Relaxed point defects in MnN2Mg2 (Ibam)

Each is one defect in a periodic cell, named by the atoms that it adds and removes. Nearby atoms may have rearranged, and its site needn't be the most stable one. Unless it was free, the lattice is the bulk crystal's, which may come from another functional.

One Mg vacancy (Mg31Mn16N32, net moment 2 μB), relaxed in r2SCAN+rVV10:
79
Lattice="0 8.9994 5.2724 0 17.9989 0 -10.2777 -8.9994 -10.5449" pbc="T T T"
N -9.258 -1.325 -7.913
N -8.76 3.202 -7.857
N -9.248 7.67 -7.914
N -8.528 -5.694 -7.734
Mg -7.719 -1.712 -6.576
Mg -7.673 1.767 -6.57
Mn -7.705 4.488 -6.569
Mg -7.719 7.186 -6.586
Mn -10.241 8.974 -6.57
Mg -10.266 15.264 -6.597
Mg -7.691 10.764 -6.541
Mn -7.675 13.521 -6.539
Mg -10.231 2.694 -6.324
N -6.134 -1.311 -5.267
N -9.149 1.113 -5.342
N -6.689 3.219 -5.253
N -8.742 5.779 -5.271
N -6.178 7.69 -5.266
N -9.224 10.259 -5.253
N -6.701 12.253 -5.271
N -8.667 14.795 -5.288
Mg -5.17 2.681 -3.952
Mg -5.164 6.266 -3.955
Mg -7.737 7.222 -3.959
Mn -5.137 8.993 -3.962
Mg -5.107 11.68 -3.958
Mg -5.112 15.266 -3.956
Mn -5.14 -0.006 -3.948
Mg -7.868 1.864 -3.915
Mn -7.715 4.513 -3.937
Mg -7.728 10.796 -3.916
Mn -7.735 13.506 -3.897
Mg -7.683 16.24 -3.942
N -3.588 12.218 -2.657
N -6.177 1.297 -2.636
N -3.576 3.253 -2.64
N -6.726 5.787 -2.574
N -4.143 7.689 -2.643
N -6.155 10.31 -2.642
N -6.662 14.784 -2.633
N -4.098 16.69 -2.645
Mg -2.585 1.764 -1.369
Mn -2.601 4.522 -1.371
Mg -5.138 2.712 -1.319
Mg -5.138 6.324 -1.319
Mg -2.558 7.288 -1.335
Mn -5.138 9.017 -1.319
Mg -2.604 10.766 -1.34
Mg -5.138 11.756 -1.319
Mn -2.571 13.488 -1.342
Mg -5.138 15.293 -1.319
Mg -2.558 16.186 -1.324
Mn -5.138 17.995 -1.319
N -1.749 3.304 -0.176
N -3.55 5.787 -0.064
N -1.517 12.202 -0.053
N -1.019 7.674 0.002
N -4.121 10.31 0.004
N -3.615 14.784 -0.005
N -1.028 16.67 0.004
N -4.099 19.296 -0.002
Mn -2.562 4.513 1.299
Mg 0.001 6.244 1.317
Mg -2.539 7.221 1.321
Mn 0 8.977 1.317
Mg -2.549 10.796 1.279
Mg 0.001 11.693 1.317
Mn -2.542 13.506 1.259
Mg 0.001 15.338 1.317
Mg -2.594 16.24 1.304
Mn 0.001 18.106 1.317
Mg -2.408 19.862 1.278
N -1.052 10.259 2.615
N -1.609 14.795 2.65
N -1.534 23.777 2.633
N -1.128 19.111 2.704
Mg -0.046 20.693 3.686
Mn -0.035 8.974 3.932
Mg -0.01 15.265 3.959
